Relaxed surfaces of Nb2CuNi5 (Pmm2)

Miller indices refer to the conventional cell with roughly a = 4.2 Å, b = 5.1 Å, c = 4.5 Å. A slab's termination, or an adsorbate's site, needn't be the most stable one. Unless it was free, the lattice is the bulk crystal's, which may come from another functional.

A (001) slab (3 Cu, 6 Nb and 15 Ni atoms), relaxed in r2SCAN with the first 8 atoms held:
24
Lattice="4.2657 0 0 0 5.1226 0 0 0 26.7174" pbc="T T F"
Ni 2.133 1.271 11.861
Ni 2.133 3.852 11.861
Cu 0 2.561 12.495
Nb 0 0 12.683
Nb 2.133 2.561 14.092
Ni 2.133 0 14.17
Ni 0 1.274 14.857
Ni 0 3.849 14.857
Ni 2.133 1.307 7.481
Ni 2.133 3.816 7.481
Cu 0 2.561 7.837
Nb 0 0 8.234
Nb 2.133 2.561 9.565
Ni 2.133 0 9.736
Ni 0 1.267 10.379
Ni 0 3.855 10.379
Ni 2.133 1.283 16.347
Ni 2.133 3.84 16.347
Cu 0 2.561 16.929
Nb 0 0 17.186
Nb 2.133 2.561 18.556
Ni 2.133 0 18.663
Ni 0 1.272 19.252
Ni 0 3.851 19.252

A (100) slab (3 Cu, 6 Nb and 15 Ni atoms), relaxed in r2SCAN with the first 8 atoms held:
24
Lattice="4.4707 0 0 0 5.1226 0 0 0 25.4442" pbc="T T F"
Ni 0.81 0 11.656
Ni 2.972 1.271 11.656
Nb 0.732 2.561 11.656
Ni 2.972 3.852 11.656
Nb 3.794 0 13.789
Ni 1.497 1.274 13.789
Cu 3.607 2.561 13.789
Ni 1.497 3.849 13.789
Ni 0.805 0 7.444
Nb 0.775 2.561 7.437
Ni 3.035 1.218 7.453
Ni 3.035 3.904 7.453
Nb 3.808 0 9.525
Ni 1.494 1.288 9.526
Cu 3.627 2.561 9.512
Ni 1.494 3.835 9.526
Ni 0.778 0 15.934
Ni 2.966 1.274 15.914
Nb 0.696 2.561 15.935
Ni 2.966 3.848 15.914
Nb 3.77 0 17.939
Ni 1.459 1.339 17.997
Ni 1.459 3.783 17.997
Cu 3.637 2.561 18.122

A (021) slab (5 Cu, 10 Nb and 25 Ni atoms), relaxed in r2SCAN with the first 16 atoms held:
40
Lattice="4.2657 0 0 0 10.3048 0 0 0 24.502" pbc="T T F"
Ni 2.133 0.703 10.445
Ni 2.133 3.21 10.417
Nb 2.133 5.788 10.406
Ni 2.133 8.373 10.399
Cu 0 8.282 11.835
Ni 0 0.666 11.892
Nb 0 3.292 11.928
Ni 0 5.812 11.903
Ni 2.133 1.947 12.622
Ni 2.133 7.09 12.639
Nb 2.133 9.667 12.628
Ni 2.133 4.582 12.667
Cu 0 1.856 14.057
Ni 0 4.545 14.114
Ni 0 9.691 14.126
Nb 0 7.171 14.15
Cu 0 0.57 7.319
Ni 0 3.156 7.631
Nb 0 5.826 7.564
Ni 0 8.367 7.64
Nb 2.133 1.893 8.213
Ni 2.133 4.514 8.176
Ni 2.133 7.148 8.189
Ni 2.133 9.642 8.173
Cu 0 4.425 9.648
Ni 0 7.041 9.696
Nb 0 9.741 9.651
Ni 0 1.946 9.759
Ni 2.133 0.665 14.799
Nb 2.133 3.231 14.849
Ni 2.133 5.871 14.807
Ni 2.133 8.458 14.851
Nb 0 0.722 16.406
Ni 0 3.262 16.363
Cu 0 5.698 16.385
Ni 0 8.416 16.367
Ni 2.133 4.531 16.887
Nb 2.133 7.193 16.904
Ni 2.133 9.733 16.881
Ni 2.133 2.017 17.02

A (010) slab (3 Cu, 6 Nb and 15 Ni atoms), relaxed in r2SCAN with the first 8 atoms held:
24
Lattice="4.2657 0 0 0 4.4707 0 0 0 28.8604" pbc="T T F"
Nb 2.133 0.732 12.513
Cu 0 3.607 12.513
Ni 0 1.497 13.8
Ni 2.133 2.972 13.803
Ni 2.133 0.81 15.074
Nb 0 3.794 15.074
Ni 0 1.497 16.348
Ni 2.133 2.972 16.344
Cu 0 3.588 7.33
Nb 2.133 0.723 7.582
Ni 0 1.518 8.625
Ni 2.133 2.974 8.665
Ni 2.133 0.815 9.94
Nb 0 3.787 9.884
Ni 0 1.501 11.223
Ni 2.133 2.978 11.23
Cu 0 3.622 17.638
Nb 2.133 0.724 17.657
Ni 0 1.511 18.89
Ni 2.133 2.97 18.869
Nb 0 3.815 20.214
Ni 2.133 0.783 20.283
Ni 0 1.577 21.334
Ni 2.133 2.917 21.254

A (001) slab (2 Cu, 4 Nb and 10 Ni atoms), relaxed in r2SCAN with the first 8 atoms held:
16
Lattice="4.2657 0 0 0 5.1226 0 0 0 22.2467" pbc="T T F"
Ni 2.133 1.318 6.256
Ni 2.133 3.804 6.256
Cu 0 2.561 6.635
Nb 0 0 6.982
Ni 2.133 0 8.449
Nb 2.133 2.561 8.371
Ni 0 1.274 9.136
Ni 0 3.849 9.136
Ni 2.133 1.282 10.639
Ni 2.133 3.84 10.639
Cu 0 2.561 11.214
Nb 0 0 11.481
Nb 2.133 2.561 12.848
Ni 2.133 0 12.961
Ni 0 1.27 13.546
Ni 0 3.853 13.546

A (001) slab with H added as an adsorbate (4 Cu, 1 H, 8 Nb and 20 Ni atoms), relaxed in r2SCAN with the first 16 atoms held:
33
Lattice="4.2657 5.1226 0 -4.2657 5.1226 0 0 0 22.2467" pbc="T T F"
Ni -2.133 3.804 6.256
Ni 2.133 3.804 6.256
Ni -2.133 6.441 6.256
Ni 2.133 6.441 6.256
Cu 0 2.561 6.635
Cu 0 7.684 6.635
Nb 0 0 6.982
Nb 0 5.123 6.982
Nb -2.133 2.561 8.371
Nb 2.133 2.561 8.371
Ni -2.133 5.123 8.449
Ni 2.133 5.123 8.449
Ni 0 1.274 9.136
Ni 0 3.849 9.136
Ni 0 6.396 9.136
Ni 0 8.971 9.136
Ni -2.127 3.84 10.644
Ni 2.13 3.837 10.636
Ni -2.136 6.408 10.636
Ni 2.139 6.406 10.644
Cu 0.003 2.561 11.22
Cu 0.004 7.684 11.207
Nb -0.002 5.132 11.457
Nb -0.002 10.235 11.457
Nb -2.12 2.561 12.881
Nb -2.119 7.684 12.855
Ni -2.155 5.132 12.95
Ni 2.111 5.113 12.95
Ni 0.008 6.396 13.526
Ni 0.008 8.972 13.526
Ni 0.036 1.26 13.584
Ni 0.036 3.862 13.584
H -0.706 2.561 14.342

A (001) slab with H added as an adsorbate (4 Cu, 1 H, 8 Nb and 20 Ni atoms), relaxed in r2SCAN with the first 16 atoms held:
33
Lattice="4.2657 5.1226 0 -4.2657 5.1226 0 0 0 22.2467" pbc="T T F"
Ni -2.133 3.804 6.256
Ni 2.133 3.804 6.256
Ni -2.133 6.441 6.256
Ni 2.133 6.441 6.256
Cu 0 2.561 6.635
Cu 0 7.684 6.635
Nb 0 0 6.982
Nb 0 5.123 6.982
Nb -2.133 2.561 8.371
Nb 2.133 2.561 8.371
Ni -2.133 5.123 8.449
Ni 2.133 5.123 8.449
Ni 0 1.274 9.136
Ni 0 3.849 9.136
Ni 0 6.396 9.136
Ni 0 8.971 9.136
Ni 2.135 3.835 10.635
Ni 2.135 6.41 10.635
Ni -2.132 3.848 10.653
Ni -2.132 6.397 10.653
Cu 0.009 2.558 11.215
Cu 0.009 7.687 11.215
Nb 0.011 5.123 11.47
Nb 4.251 5.123 11.452
Nb -2.116 2.543 12.845
Nb -2.116 7.702 12.845
Ni 2.139 5.123 12.948
Ni -2.152 5.123 12.972
Ni 0.019 1.265 13.546
Ni 0.013 3.845 13.529
Ni 0.013 6.4 13.529
Ni 0.019 8.98 13.546
H -3.279 5.123 14.221

A (001) slab with H added as an adsorbate (4 Cu, 1 H, 8 Nb and 20 Ni atoms), relaxed in r2SCAN with the first 16 atoms held:
33
Lattice="4.2657 5.1226 0 -4.2657 5.1226 0 0 0 22.2467" pbc="T T F"
Ni 0 1.262 6.231
Ni 0 3.86 6.231
Ni 0 6.385 6.231
Ni 0 8.983 6.231
Ni -2.133 5.123 6.814
Ni 2.133 5.123 6.814
Nb -2.133 2.561 6.91
Nb 2.133 2.561 6.91
Nb 0 0 8.314
Nb 0 5.123 8.314
Cu 0 2.561 8.501
Cu 0 7.684 8.501
Ni -2.133 3.852 9.136
Ni 2.133 3.852 9.136
Ni -2.133 6.393 9.136
Ni 2.133 6.393 9.136
Ni 0.007 1.27 10.635
Ni -0.004 3.852 10.624
Ni -0.004 6.393 10.624
Ni 0.007 8.975 10.635
Ni -2.129 5.123 11.253
Ni 2.127 5.123 11.261
Nb 2.137 2.572 11.42
Nb 2.137 7.674 11.42
Nb -4.242 5.123 12.802
Nb -0.002 5.123 12.773
Cu -0.013 2.572 13.115
Cu -0.013 7.673 13.115
Ni 2.135 3.819 13.51
Ni 2.135 6.426 13.51
Ni -2.129 3.816 13.574
Ni -2.129 6.429 13.574
H -2.868 5.123 14.347

A (001) slab with H added as an adsorbate (4 Cu, 1 H, 8 Nb and 20 Ni atoms), relaxed in r2SCAN with the first 16 atoms held:
33
Lattice="4.2657 5.1226 0 -4.2657 5.1226 0 0 0 22.2467" pbc="T T F"
Ni -2.133 3.804 6.256
Ni 2.133 3.804 6.256
Ni -2.133 6.441 6.256
Ni 2.133 6.441 6.256
Cu 0 2.561 6.635
Cu 0 7.684 6.635
Nb 0 0 6.982
Nb 0 5.123 6.982
Nb -2.133 2.561 8.371
Nb 2.133 2.561 8.371
Ni -2.133 5.123 8.449
Ni 2.133 5.123 8.449
Ni 0 1.274 9.136
Ni 0 3.849 9.136
Ni 0 6.396 9.136
Ni 0 8.971 9.136
Ni 2.133 3.829 10.637
Ni 2.133 6.416 10.637
Ni -2.133 3.859 10.658
Ni -2.133 6.387 10.658
Cu 0 2.561 11.213
Cu 0 7.684 11.213
Nb 0.032 5.123 11.47
Nb 4.234 5.123 11.47
Nb 2.133 2.579 12.845
Nb 2.133 7.667 12.845
Ni -2.133 5.123 12.935
Ni 2.133 5.123 12.971
Ni -0.012 1.273 13.55
Ni 0.012 3.85 13.55
Ni 0.012 6.395 13.55
Ni -0.012 8.972 13.55
H -2.133 5.123 14.416

A (001) slab with N added as an adsorbate (4 Cu, 1 N, 8 Nb and 20 Ni atoms), relaxed in r2SCAN with the first 16 atoms held:
33
Lattice="4.2657 5.1226 0 -4.2657 5.1226 0 0 0 22.2467" pbc="T T F"
Ni -2.133 3.804 6.256
Ni 2.133 3.804 6.256
Ni -2.133 6.441 6.256
Ni 2.133 6.441 6.256
Cu 0 2.561 6.635
Cu 0 7.684 6.635
Nb 0 0 6.982
Nb 0 5.123 6.982
Nb -2.133 2.561 8.371
Nb 2.133 2.561 8.371
Ni -2.133 5.123 8.449
Ni 2.133 5.123 8.449
Ni 0 1.274 9.136
Ni 0 3.849 9.136
Ni 0 6.396 9.136
Ni 0 8.971 9.136
Ni -2.121 3.841 10.638
Ni 2.127 3.849 10.638
Ni -2.138 6.396 10.638
Ni 2.144 6.404 10.638
Cu 0.026 2.561 11.223
Cu 0.007 7.684 11.164
Nb -4.258 5.119 11.482
Nb 0.008 5.126 11.482
Nb 2.081 7.684 12.822
Ni -2.077 5.108 12.921
Ni 2.188 5.137 12.922
Nb -2.025 7.684 12.952
Ni 0.037 6.375 13.59
Ni 0.037 8.993 13.59
Ni -0.099 1.287 13.663
Ni -0.099 3.836 13.663
N 0.97 2.561 14.354

A (001) slab with N added as an adsorbate (4 Cu, 1 N, 8 Nb and 20 Ni atoms), relaxed in r2SCAN with the first 16 atoms held:
33
Lattice="4.2657 5.1226 0 -4.2657 5.1226 0 0 0 22.2467" pbc="T T F"
Ni 0 1.262 6.231
Ni 0 3.86 6.231
Ni 0 6.385 6.231
Ni 0 8.983 6.231
Ni -2.133 5.123 6.814
Ni 2.133 5.123 6.814
Nb -2.133 2.561 6.91
Nb 2.133 2.561 6.91
Nb 0 0 8.314
Nb 0 5.123 8.314
Cu 0 2.561 8.501
Cu 0 7.684 8.501
Ni -2.133 3.852 9.136
Ni 2.133 3.852 9.136
Ni -2.133 6.393 9.136
Ni 2.133 6.393 9.136
Ni -0.006 1.272 10.637
Ni 0.015 3.844 10.624
Ni 0.015 6.402 10.624
Ni -0.006 8.973 10.637
Ni -2.091 5.123 11.204
Ni 2.13 5.123 11.26
Nb -2.13 2.564 11.433
Nb -2.13 7.681 11.433
Nb -0.053 5.123 12.74
Nb -4.152 5.123 12.85
Cu 0.029 2.578 13.107
Cu 0.029 7.667 13.107
Ni -2.106 3.806 13.552
Ni 2.064 3.842 13.638
Ni -2.106 6.44 13.552
Ni 2.064 6.403 13.638
N 3.133 5.123 14.299

A (001) slab with N added as an adsorbate (4 Cu, 1 N, 8 Nb and 20 Ni atoms), relaxed in r2SCAN with the first 16 atoms held:
33
Lattice="4.2657 5.1226 0 -4.2657 5.1226 0 0 0 22.2467" pbc="T T F"
Ni -2.133 3.804 6.256
Ni 2.133 3.804 6.256
Ni -2.133 6.441 6.256
Ni 2.133 6.441 6.256
Cu 0 2.561 6.635
Cu 0 7.684 6.635
Nb 0 0 6.982
Nb 0 5.123 6.982
Nb -2.133 2.561 8.371
Nb 2.133 2.561 8.371
Ni -2.133 5.123 8.449
Ni 2.133 5.123 8.449
Ni 0 1.274 9.136
Ni 0 3.849 9.136
Ni 0 6.396 9.136
Ni 0 8.971 9.136
Ni 2.133 3.875 10.585
Ni -2.133 6.413 10.615
Ni 2.133 6.426 10.637
Ni -2.133 3.853 10.667
Cu 0.014 2.553 11.23
Cu -0.014 7.676 11.23
Nb 0.028 5.116 11.466
Nb 4.238 5.116 11.466
Nb 2.133 2.688 12.899
Ni -2.133 4.994 12.895
Nb 2.133 7.624 12.864
Ni 2.133 5.205 13.029
Ni 0.022 3.818 13.544
Ni -0.022 8.941 13.544
Ni 0.116 1.198 13.608
Ni -0.116 6.32 13.608
N -2.133 6.341 14.104
